Relaxed structures: Fm-3m KBr(100) on Pnma GeS(100)

3 cells of KBr(100) on 4 of GeS(100), with [011] along [001]; the film is strained by +3.8% and −4.7% in the plane and +0.3% along its normal. The learned potential PET-MAD placed the film on the substrate, for up to three pairs of terminations. DFT then relaxed up to 6 Å on each side of the interface, with the rest of the substrate held and the rest of the film rigid, and the same atoms of each slab alone.

The interface (18 Br, 40 Ge, 18 K and 40 S atoms), relaxed in r2SCAN+rVV10:
116
Lattice="0 4.4093 0 -14.4083 0 0 0 0 57.6" pbc="T T F"
Ge -11.707 2.646 7.051
Ge -8.105 2.646 7.051
Ge -4.503 2.646 7.051
Ge -0.901 2.646 7.051
S -13.505 4.247 7.362
S -9.903 4.247 7.362
S -6.301 4.247 7.362
S -2.699 4.247 7.362
S -11.703 2.056 9.393
S -8.101 2.056 9.393
S -4.499 2.056 9.393
S -0.897 2.056 9.393
Ge -13.504 0.457 9.694
Ge -9.902 0.457 9.694
Ge -6.3 0.457 9.694
Ge -2.698 0.457 9.694
Ge -11.707 3.83 12.416
Ge -8.105 3.83 12.416
Ge -4.503 3.83 12.416
Ge -0.9 3.83 12.416
S -13.508 2.235 12.711
S -9.906 2.235 12.711
S -6.304 2.235 12.711
S -2.702 2.235 12.711
S -11.707 0.03 14.781
S -8.105 0.03 14.781
S -4.503 0.03 14.781
S -0.9 0.03 14.781
Ge -13.508 1.626 15.076
Ge -9.906 1.626 15.076
Ge -6.304 1.626 15.076
Ge -2.702 1.626 15.076
Ge -11.707 2.784 17.675
Ge -8.105 2.784 17.675
Ge -4.503 2.784 17.675
Ge -0.9 2.784 17.675
S -13.508 4.379 17.971
S -9.906 4.379 17.971
S -6.304 4.379 17.971
S -2.702 4.379 17.971
S -11.707 2.174 20.04
S -8.105 2.174 20.04
S -4.503 2.174 20.04
S -0.9 2.174 20.04
Ge -13.508 0.579 20.336
Ge -9.906 0.579 20.336
Ge -6.304 0.579 20.336
Ge -2.702 0.579 20.336
Ge -11.707 3.83 22.935
Ge -8.105 3.83 22.935
Ge -4.503 3.83 22.935
Ge -0.9 3.83 22.935
S -13.508 2.235 23.23
S -9.906 2.235 23.23
S -6.304 2.235 23.23
S -2.702 2.235 23.23
S -11.707 0.03 25.3
S -8.105 0.03 25.3
S -4.503 0.03 25.3
S -0.9 0.03 25.3
Ge -13.508 1.626 25.595
Ge -9.906 1.626 25.595
Ge -6.304 1.626 25.595
Ge -2.702 1.626 25.595
Ge -11.698 2.689 28.338
Ge -8.116 2.689 28.325
Ge -4.51 2.683 28.288
Ge -0.889 2.684 28.298
S -13.506 4.288 28.573
S -9.906 4.293 28.563
S -6.305 4.288 28.576
S -2.701 4.282 28.587
S -4.501 2.074 30.638
S -11.711 2.065 30.713
S -8.097 2.068 30.696
S -0.905 2.073 30.651
Ge -13.528 0.455 30.935
Ge -6.284 0.466 30.924
Ge -2.706 0.486 30.908
Ge -9.9 0.444 30.955
K -12.155 3.211 34.077
K -7.34 3.202 34.083
K -2.546 3.18 34.097
Br -9.749 1.038 34.178
Br -4.943 0.989 34.164
Br -0.145 1.003 34.169
K -9.748 0.99 37.427
K -4.944 0.989 37.416
K -0.14 0.989 37.419
Br -12.147 3.195 37.377
Br -7.348 3.195 37.378
Br -2.542 3.194 37.385
Br -9.747 0.988 40.672
Br -4.944 0.988 40.672
Br -0.141 0.988 40.672
K -12.148 3.192 40.672
K -7.346 3.192 40.672
K -2.543 3.192 40.672
K -9.747 0.988 43.953
K -4.944 0.988 43.953
K -0.141 0.988 43.953
Br -12.148 3.192 43.953
Br -7.346 3.192 43.953
Br -2.543 3.192 43.953
Br -9.751 0.986 47.227
Br -4.948 0.986 47.227
Br -0.145 0.986 47.227
K -12.137 3.2 47.237
K -7.334 3.2 47.237
K -2.531 3.2 47.237
K -9.746 0.988 50.497
K -4.943 0.988 50.497
K -0.14 0.988 50.497
Br -12.148 3.191 50.515
Br -7.345 3.191 50.515
Br -2.542 3.191 50.515

The strained slab of Fm-3m KBr(100) alone (18 Br and 18 K atoms), relaxed in r2SCAN+rVV10:
36
Lattice="0 4.4093 0 -14.4083 0 0 0 0 30.24" pbc="T T F"
Br -9.75 0.992 6.925
Br -4.947 0.997 6.919
Br -0.135 0.996 6.916
K -7.35 3.199 6.947
K -2.544 3.204 6.945
K -12.151 3.193 6.954
K -9.745 0.982 10.2
K -4.944 0.986 10.199
K -0.143 0.984 10.196
Br -12.149 3.189 10.215
Br -7.345 3.191 10.211
Br -2.544 3.191 10.209
Br -9.748 0.986 13.48
Br -4.945 0.986 13.48
Br -0.142 0.986 13.48
K -12.149 3.19 13.48
K -7.346 3.19 13.48
K -2.544 3.19 13.48
K -9.748 0.986 16.762
K -4.945 0.986 16.762
K -0.142 0.986 16.762
Br -12.149 3.19 16.762
Br -7.346 3.19 16.762
Br -2.544 3.19 16.762
Br -9.752 0.984 20.037
Br -4.949 0.984 20.037
Br -0.146 0.984 20.037
K -12.137 3.198 20.046
K -7.335 3.198 20.046
K -2.532 3.198 20.046
K -9.747 0.986 23.306
K -4.944 0.986 23.306
K -0.141 0.986 23.306
Br -12.149 3.189 23.324
Br -7.346 3.189 23.324
Br -2.543 3.189 23.324
